Relaxed structures: CaRhSiN

In CaRhSiN, every Rh atom was replaced by Ga, Pd or Pt. Each began in the structure of CaRhSiN, and the atoms and the lattice relaxed within its symmetry.

CaRhSiN (P4/nmm), relaxed in LDA (VASP):
{"group": "P4/nmm", "origin": 2, "cell": {"a": 3.824, "c": 8.238}, "sites": [["Ca", "2c", 0.25, 0.25, 0.6395], ["N", "2c", 0.25, 0.25, 0.3639], ["Rh", "2a", 0.25, 0.75, 0], ["Si", "2c", 0.25, 0.25, 0.1603]]}

CaRhSiN (P4/nmm), relaxed in MS-PBEl (VASP):
{"group": "P4/nmm", "origin": 2, "cell": {"a": 3.908, "c": 8.316}, "sites": [["Ca", "2c", 0.25, 0.25, 0.6446], ["N", "2c", 0.25, 0.25, 0.3588], ["Rh", "2a", 0.25, 0.75, 0], ["Si", "2c", 0.25, 0.25, 0.1565]]}

CaRhSiN (P4/nmm), relaxed in TPSS (VASP):
{"group": "P4/nmm", "origin": 2, "cell": {"a": 3.891, "c": 8.306}, "sites": [["Ca", "2c", 0.25, 0.25, 0.6428], ["N", "2c", 0.25, 0.25, 0.3616], ["Rh", "2a", 0.25, 0.75, 0], ["Si", "2c", 0.25, 0.25, 0.1588]]}

CaRhSiN (P4/nmm), relaxed in HISS+SOC (our DFT code):
{"group": "P4/nmm", "origin": 2, "cell": {"a": 3.889, "c": 8.181}, "sites": [["Ca", "2c", 0.25, 0.25, 0.6403], ["N", "2c", 0.25, 0.25, 0.3565], ["Rh", "2a", 0.25, 0.75, 0], ["Si", "2c", 0.25, 0.25, 0.1536]]}

CaGaSiN (P4/nmm), unstable to distortion according to a learned potential, relaxed in PBEsol (our DFT code):
{"group": "P4/nmm", "origin": 2, "cell": {"a": 3.937, "c": 8.598}, "sites": [["Ca", "2c", 0.25, 0.25, 0.6346], ["Ga", "2a", 0.25, 0.75, 0], ["N", "2c", 0.25, 0.25, 0.3719], ["Si", "2c", 0.25, 0.25, 0.1757]]}

CaGaSiN (P4/nmm), unstable to distortion according to a learned potential, relaxed in LDA (VASP):
{"group": "P4/nmm", "origin": 2, "cell": {"a": 3.888, "c": 8.538}, "sites": [["Ca", "2c", 0.25, 0.25, 0.6337], ["Ga", "2a", 0.25, 0.75, 0], ["N", "2c", 0.25, 0.25, 0.3722], ["Si", "2c", 0.25, 0.25, 0.1753]]}

CaGaSiN (P4/nmm), unstable to distortion according to a learned potential, relaxed in MS-PBEl (VASP):
{"group": "P4/nmm", "origin": 2, "cell": {"a": 3.99, "c": 8.695}, "sites": [["Ca", "2c", 0.25, 0.25, 0.6361], ["Ga", "2a", 0.25, 0.75, 0], ["N", "2c", 0.25, 0.25, 0.3684], ["Si", "2c", 0.25, 0.25, 0.1742]]}

CaGaSiN (P4/nmm), unstable to distortion according to a learned potential, relaxed in TPSS (VASP):
{"group": "P4/nmm", "origin": 2, "cell": {"a": 3.96, "c": 8.651}, "sites": [["Ca", "2c", 0.25, 0.25, 0.6358], ["Ga", "2a", 0.25, 0.75, 0], ["N", "2c", 0.25, 0.25, 0.3705], ["Si", "2c", 0.25, 0.25, 0.1751]]}

CaGaSiN (P4/nmm), unstable to distortion according to a learned potential, relaxed in HSE06 (our DFT code):
{"group": "P4/nmm", "origin": 2, "cell": {"a": 3.968, "c": 8.634}, "sites": [["Ca", "2c", 0.25, 0.25, 0.6326], ["Ga", "2a", 0.25, 0.75, 0], ["N", "2c", 0.25, 0.25, 0.3695], ["Si", "2c", 0.25, 0.25, 0.1748]]}

CaGaSiN (P4/nmm), unstable to distortion according to a learned potential, relaxed in HISS+SOC (our DFT code):
{"group": "P4/nmm", "origin": 2, "cell": {"a": 3.946, "c": 8.614}, "sites": [["Ca", "2c", 0.25, 0.25, 0.6314], ["Ga", "2a", 0.25, 0.75, 0], ["N", "2c", 0.25, 0.25, 0.3673], ["Si", "2c", 0.25, 0.25, 0.1735]]}

CaPdSiN (P4/nmm), relaxed in PBEsol (our DFT code):
{"group": "P4/nmm", "origin": 2, "cell": {"a": 3.79, "c": 8.634}, "sites": [["Ca", "2c", 0.25, 0.25, 0.6356], ["N", "2c", 0.25, 0.25, 0.3677], ["Pd", "2a", 0.25, 0.75, 0], ["Si", "2c", 0.25, 0.25, 0.1734]]}

CaPdSiN (P4/nmm), relaxed in LDA (VASP):
{"group": "P4/nmm", "origin": 2, "cell": {"a": 3.752, "c": 8.598}, "sites": [["Ca", "2c", 0.25, 0.25, 0.6342], ["N", "2c", 0.25, 0.25, 0.3685], ["Pd", "2a", 0.25, 0.75, 0], ["Si", "2c", 0.25, 0.25, 0.174]]}

CaPdSiN (P4/nmm), relaxed in MS-PBEl (VASP):
{"group": "P4/nmm", "origin": 2, "cell": {"a": 3.832, "c": 8.692}, "sites": [["Ca", "2c", 0.25, 0.25, 0.6391], ["N", "2c", 0.25, 0.25, 0.3643], ["Pd", "2a", 0.25, 0.75, 0], ["Si", "2c", 0.25, 0.25, 0.1713]]}

CaPdSiN (P4/nmm), relaxed in TPSS (VASP):
{"group": "P4/nmm", "origin": 2, "cell": {"a": 3.819, "c": 8.689}, "sites": [["Ca", "2c", 0.25, 0.25, 0.637], ["N", "2c", 0.25, 0.25, 0.367], ["Pd", "2a", 0.25, 0.75, 0], ["Si", "2c", 0.25, 0.25, 0.1737]]}

CaPdSiN (P4/nmm), relaxed in HSE06 (our DFT code):
{"group": "P4/nmm", "origin": 2, "cell": {"a": 3.808, "c": 8.665}, "sites": [["Ca", "2c", 0.25, 0.25, 0.6352], ["N", "2c", 0.25, 0.25, 0.3656], ["Pd", "2a", 0.25, 0.75, 0], ["Si", "2c", 0.25, 0.25, 0.1735]]}

CaPdSiN (P4/nmm), relaxed in HISS+SOC (our DFT code):
{"group": "P4/nmm", "origin": 2, "cell": {"a": 3.794, "c": 8.664}, "sites": [["Ca", "2c", 0.25, 0.25, 0.6342], ["N", "2c", 0.25, 0.25, 0.3642], ["Pd", "2a", 0.25, 0.75, 0], ["Si", "2c", 0.25, 0.25, 0.1736]]}

CaPtSiN (P4/nmm), relaxed in PBEsol (our DFT code):
{"group": "P4/nmm", "origin": 2, "cell": {"a": 3.84, "c": 8.537}, "sites": [["Ca", "2c", 0.25, 0.25, 0.6371], ["N", "2c", 0.25, 0.25, 0.3681], ["Pt", "2a", 0.25, 0.75, 0], ["Si", "2c", 0.25, 0.25, 0.1722]]}

CaPtSiN (P4/nmm), relaxed in LDA (VASP):
{"group": "P4/nmm", "origin": 2, "cell": {"a": 3.81, "c": 8.502}, "sites": [["Ca", "2c", 0.25, 0.25, 0.6359], ["N", "2c", 0.25, 0.25, 0.3693], ["Pt", "2a", 0.25, 0.75, 0], ["Si", "2c", 0.25, 0.25, 0.1732]]}

CaPtSiN (P4/nmm), relaxed in MS-PBEl (VASP):
{"group": "P4/nmm", "origin": 2, "cell": {"a": 3.864, "c": 8.606}, "sites": [["Ca", "2c", 0.25, 0.25, 0.6403], ["N", "2c", 0.25, 0.25, 0.3642], ["Pt", "2a", 0.25, 0.75, 0], ["Si", "2c", 0.25, 0.25, 0.1698]]}

CaPtSiN (P4/nmm), relaxed in TPSS (VASP):
{"group": "P4/nmm", "origin": 2, "cell": {"a": 3.867, "c": 8.583}, "sites": [["Ca", "2c", 0.25, 0.25, 0.6387], ["N", "2c", 0.25, 0.25, 0.3671], ["Pt", "2a", 0.25, 0.75, 0], ["Si", "2c", 0.25, 0.25, 0.1719]]}

CaPtSiN (P4/nmm), relaxed in HSE06 (our DFT code):
{"group": "P4/nmm", "origin": 2, "cell": {"a": 3.856, "c": 8.549}, "sites": [["Ca", "2c", 0.25, 0.25, 0.6368], ["N", "2c", 0.25, 0.25, 0.3651], ["Pt", "2a", 0.25, 0.75, 0], ["Si", "2c", 0.25, 0.25, 0.1709]]}

CaPtSiN (P4/nmm), relaxed in HISS+SOC (our DFT code):
{"group": "P4/nmm", "origin": 2, "cell": {"a": 3.831, "c": 8.551}, "sites": [["Ca", "2c", 0.25, 0.25, 0.6357], ["N", "2c", 0.25, 0.25, 0.3636], ["Pt", "2a", 0.25, 0.75, 0], ["Si", "2c", 0.25, 0.25, 0.1708]]}
